Relaxed point defects in YHfN2 (R-3m)

Each is one defect in a periodic cell, named by the atoms that it adds and removes. Nearby atoms may have rearranged, and its site needn't be the most stable one. Unless it was free, the lattice is the bulk crystal's, which may come from another functional.

One Hf vacancy (Hf15N32Y16), relaxed in r2SCAN:
63
Lattice="6.5938 -3.8069 -5.4715 0 7.6138 -5.4715 6.5938 3.8069 5.4715" pbc="T T T"
N 6.594 1.901 -9.442
N 4.943 4.76 -9.442
N 8.244 4.76 -9.442
Hf 4.94 2.852 -8.186
Hf 8.247 2.852 -8.186
Hf 6.594 5.716 -8.186
N 6.594 3.807 -6.953
Y 4.938 -0.939 -5.471
Y 3.297 1.903 -5.471
Y 1.656 4.746 -5.471
Y 6.594 1.941 -5.397
Y 4.978 4.74 -5.397
Y 8.209 4.74 -5.397
N 3.28 -0.014 -3.973
N 6.594 0.01 -3.969
N 9.907 -0.014 -3.973
N 1.628 2.848 -3.973
N 4.824 2.785 -4.019
N 8.364 2.785 -4.019
N 11.56 2.848 -3.973
N 3.305 5.705 -3.969
N 9.882 5.705 -3.969
N 6.594 5.851 -4.019
N 4.941 8.587 -3.973
N 8.246 8.587 -3.973
Hf 3.297 -1.903 -2.736
Hf 4.986 1.022 -2.736
Hf 8.202 1.022 -2.736
Hf 0 3.807 -2.736
Hf 3.378 3.807 -2.736
Hf 9.81 3.807 -2.736
Hf 4.986 6.592 -2.736
Hf 8.202 6.592 -2.736
N 4.941 -0.973 -1.498
N 8.246 -0.973 -1.498
N 6.594 1.763 -1.453
N 3.305 1.908 -1.502
N 9.882 1.908 -1.502
N 1.628 4.766 -1.498
N 4.824 4.829 -1.453
N 8.364 4.829 -1.453
N 11.56 4.766 -1.498
N 3.28 7.628 -1.498
N 6.594 7.604 -1.502
N 9.907 7.628 -1.498
Y 4.978 2.874 -0.074
Y 8.209 2.874 -0.074
Y 6.594 5.672 -0.074
Y 0 0 0
Y 3.311 0 0
Y 6.594 0 0
Y 9.876 0 0
Y 1.656 2.867 0
Y 3.297 5.71 0
Y 4.938 8.553 0
N 6.594 3.807 1.482
Hf 3.297 1.903 2.736
Hf 6.594 1.897 2.714
Hf 4.94 4.762 2.714
Hf 8.247 4.762 2.714
N 4.943 2.854 3.97
N 8.244 2.854 3.97
N 6.594 5.713 3.97
